Relaxed structures: R-3m PtCoO2(11-20) on P63mc BeO(11-20)

2 cells of PtCoO2(11-20) on 3 of BeO(11-20), with [1-10-1] along [1-101]; the film is strained by +3.8% and +1.5% in the plane and −1.5% along its normal. The learned potential PET-MAD placed the film on the substrate, for up to three pairs of terminations. DFT then relaxed up to 6 Å on each side of the interface, with the rest of the substrate held and the rest of the film rigid, and the same atoms of each slab alone.

The interface (72 Be, 18 Co, 108 O and 18 Pt atoms), relaxed in r2SCAN+rVV10:
216
Lattice="4.3662 4.657 0 -8.7324 4.657 0 0 0 40.96" pbc="T T F"
O -3.793 3.904 6.688
O 0.573 3.904 6.688
O -5.976 5.413 6.688
O -1.61 5.413 6.688
O 2.756 5.413 6.688
O -3.793 8.561 6.688
Be -0.107 0.61 6.869
Be -6.658 4.052 6.869
Be -2.291 4.052 6.869
Be 2.075 4.052 6.869
Be -4.474 5.266 6.869
Be -0.107 5.266 6.869
Be -2.18 1.57 7.952
O 0.538 1.551 7.984
Be -4.364 3.09 7.951
O -1.646 3.109 7.983
Be 0.002 3.09 7.951
O 2.72 3.109 7.983
Be -6.546 6.227 7.952
O -3.828 6.208 7.984
Be -2.18 6.227 7.952
O 0.538 6.208 7.984
Be -4.364 7.746 7.951
O -1.646 7.766 7.983
O -3.833 3.877 9.341
O 0.533 3.877 9.341
O -6.017 5.438 9.341
O -1.651 5.438 9.341
O 2.715 5.438 9.341
O -3.833 8.534 9.341
Be -0.004 0.772 9.357
Be -6.554 3.886 9.357
Be -2.188 3.886 9.357
Be 2.179 3.886 9.357
Be -4.371 5.429 9.357
Be -0.004 5.429 9.357
Be -2.183 1.552 10.679
O 0.533 1.552 10.679
Be -4.366 3.105 10.679
O -1.65 3.105 10.679
Be 0 3.105 10.679
O 2.716 3.105 10.679
Be -6.549 6.209 10.679
O -3.833 6.209 10.679
Be -2.183 6.209 10.679
O 0.533 6.209 10.679
Be -4.366 7.762 10.679
O -1.65 7.762 10.679
Be 0 0.776 12.023
Be -6.549 3.881 12.023
O -3.833 3.881 12.023
Be -2.183 3.881 12.023
O 0.533 3.881 12.023
Be 2.183 3.881 12.023
O -6.016 5.433 12.023
Be -4.366 5.433 12.023
O -1.65 5.433 12.023
Be 0 5.433 12.023
O 2.716 5.433 12.023
O -3.833 8.538 12.023
Be -2.183 1.552 13.367
O 0.533 1.552 13.367
Be -4.366 3.105 13.367
O -1.65 3.105 13.367
Be 0 3.105 13.367
O 2.716 3.105 13.367
Be -6.549 6.209 13.367
O -3.833 6.209 13.367
Be -2.183 6.209 13.367
O 0.533 6.209 13.367
Be -4.366 7.762 13.367
O -1.65 7.762 13.367
Be 0 0.776 14.712
Be -6.549 3.881 14.712
O -3.833 3.881 14.712
Be -2.183 3.881 14.712
O 0.533 3.881 14.712
Be 2.183 3.881 14.712
O -6.016 5.433 14.712
Be -4.366 5.433 14.712
O -1.65 5.433 14.712
Be 0 5.433 14.712
O 2.716 5.433 14.712
O -3.833 8.538 14.712
Be -2.183 1.552 16.056
O 0.533 1.552 16.056
Be -4.366 3.105 16.056
O -1.65 3.105 16.056
Be 0 3.105 16.056
O 2.716 3.105 16.056
Be -6.549 6.209 16.056
O -3.833 6.209 16.056
Be -2.183 6.209 16.056
O 0.533 6.209 16.056
Be -4.366 7.762 16.056
O -1.65 7.762 16.056
Be -0.007 0.789 17.395
Be -6.545 3.879 17.389
O -3.824 3.875 17.396
Be -2.17 3.881 17.412
O 0.532 3.882 17.422
Be 2.174 3.891 17.407
O -6.012 5.432 17.382
Be -4.357 5.428 17.385
O -1.643 5.433 17.413
Be 0.002 5.432 17.414
O 2.714 5.441 17.417
O -3.83 8.549 17.378
O 0.529 1.561 18.729
Be -4.353 3.095 18.722
Be -6.554 6.221 18.688
O -3.825 6.213 18.696
Be -4.369 7.761 18.674
O -1.638 7.761 18.733
Be -2.189 1.564 18.767
O -1.641 3.118 18.776
Be 0.004 3.112 18.791
O 2.71 3.121 18.753
Be -2.171 6.209 18.77
O 0.537 6.197 18.764
O -5.992 5.411 20.016
O -3.826 8.571 20.016
Be -0.02 0.781 20.093
Be -6.544 3.904 20.058
O -3.807 3.891 20.078
Be -2.157 3.938 20.141
Be -4.329 5.431 20.072
O 0.54 3.859 20.21
Be 2.155 3.907 20.166
Be 0 5.41 20.174
O -1.631 5.467 20.162
O 2.705 5.45 20.165
Be -6.655 6.259 21.127
Be -4.426 7.606 21.056
Be -4.417 2.985 21.214
O -3.772 6.3 21.255
O 0.589 1.5 21.352
Be -2.28 1.716 21.39
O -5.948 3.174 21.37
O 0.547 6.242 21.437
O -5.928 7.603 21.371
O -1.657 3.191 21.47
Be -2.273 6.35 21.528
Be -0.057 2.925 21.553
O -2.043 6.195 23.211
O -0.095 2.985 23.317
Co -1.095 4.542 23.303
O -4.726 5.269 23.388
Co -5.567 7.091 23.365
Pt -1.096 1.163 23.549
Pt -5.564 3.446 23.5
O 2.32 4.088 23.493
O -2.363 4.1 24.641
Co -3.373 5.754 24.592
Pt -3.316 2.296 24.686
Co 1.07 3.508 24.708
Pt -7.7 4.635 24.738
O 0.06 5.141 24.677
O -6.732 6.491 24.728
O -4.293 7.448 24.703
O -2.112 6.29 26.041
O -0.195 2.969 26.109
Pt -5.494 3.46 26.084
O 2.256 3.977 26.14
Co -1.158 4.63 26.062
O -4.53 5.296 26.067
Co -5.504 6.961 26.098
Pt -1.16 1.151 26.192
Co -3.321 5.798 27.447
Pt -3.351 2.315 27.467
Co 1.03 3.469 27.474
O -2.367 4.134 27.459
Pt -7.678 4.626 27.478
O 0.056 5.139 27.459
O -6.727 6.458 27.477
O -4.282 7.459 27.473
Pt -1.146 1.14 28.853
O -0.172 2.966 28.853
Pt -5.512 3.469 28.853
O 2.246 3.971 28.854
Co -1.146 4.634 28.853
O -4.538 5.295 28.853
O -2.12 6.3 28.854
Co -5.512 6.962 28.853
Pt -3.328 2.304 30.21
Co 1.038 3.47 30.236
O -2.356 4.142 30.231
Pt -7.694 4.633 30.21
O 0.066 5.125 30.23
Co -3.329 5.798 30.236
O -6.722 6.471 30.231
O -4.3 7.454 30.23
Pt -1.143 1.14 31.543
Pt -5.509 3.468 31.543
O -0.172 2.975 31.61
O 2.252 3.963 31.609
Co -1.144 4.633 31.608
O -4.538 5.304 31.61
O -2.114 6.292 31.609
Co -5.51 6.962 31.608
Pt -3.325 2.304 33.012
O -2.397 4.137 33.005
Pt -7.691 4.633 33.012
O 0.112 5.128 33.005
O -6.763 6.465 33.005
O -4.254 7.456 33.005
Co 1.041 3.469 33.062
Co -3.325 5.798 33.062
Pt -1.14 1.141 34.151
Pt -5.506 3.469 34.151
O -0.299 2.959 34.315
O 2.381 3.981 34.319
Co -1.142 4.635 34.265
O -4.665 5.287 34.315
O -1.985 6.309 34.319
Co -5.508 6.964 34.265

The strained slab of R-3m PtCoO2(11-20) alone (18 Co, 36 O and 18 Pt atoms), relaxed in r2SCAN+rVV10:
72
Lattice="4.3662 4.657 0 -8.7324 4.657 0 0 0 24" pbc="T T F"
O -0.219 3.005 6.505
O 2.398 4.014 6.504
O -4.585 5.334 6.504
O -1.968 6.343 6.504
Co -1.093 4.674 6.563
Co -5.459 7.003 6.563
Pt -1.092 1.181 6.678
Pt -5.458 3.509 6.678
Pt -3.276 2.345 7.817
Co 1.09 3.51 7.786
O -2.332 4.174 7.842
Pt -7.642 4.674 7.817
O 0.146 5.174 7.842
Co -3.277 5.838 7.786
O -6.699 6.503 7.842
O -4.221 7.502 7.842
O -0.13 3.01 9.248
O 2.309 4.009 9.248
Co -1.093 4.674 9.239
O -4.496 5.338 9.248
O -2.057 6.338 9.248
Co -5.46 7.002 9.239
Pt -1.093 1.181 9.317
Pt -5.459 3.509 9.317
Pt -3.276 2.345 10.611
Co 1.089 3.51 10.611
O -2.311 4.172 10.617
Pt -7.642 4.674 10.611
O 0.124 5.176 10.617
Co -3.277 5.838 10.611
O -6.677 6.5 10.617
O -4.243 7.505 10.617
Pt -1.094 1.181 12.005
O -0.12 3.007 12.005
Pt -5.46 3.509 12.005
O 2.298 4.011 12.005
Co -1.094 4.674 12.005
O -4.486 5.335 12.005
O -2.068 6.34 12.005
Co -5.46 7.003 12.005
Pt -3.276 2.345 13.361
Co 1.09 3.511 13.388
O -2.304 4.183 13.383
Pt -7.642 4.673 13.361
O 0.118 5.165 13.382
Co -3.276 5.839 13.388
O -6.67 6.511 13.383
O -4.248 7.494 13.382
Pt -1.091 1.18 14.694
Pt -5.457 3.509 14.694
O -0.12 3.016 14.761
O 2.304 4.004 14.76
Co -1.092 4.674 14.759
O -4.486 5.344 14.761
O -2.062 6.332 14.76
Co -5.458 7.002 14.759
Pt -3.273 2.345 16.164
Co 1.093 3.51 16.214
O -2.345 4.177 16.157
Pt -7.639 4.673 16.164
O 0.164 5.168 16.156
Co -3.273 5.838 16.214
O -6.711 6.506 16.157
O -4.202 7.497 16.156
Pt -1.088 1.181 17.303
Pt -5.454 3.51 17.303
Co -1.09 4.676 17.416
Co -5.456 7.004 17.416
O -0.247 2.999 17.467
O 2.433 4.021 17.471
O -4.613 5.328 17.467
O -1.933 6.35 17.471
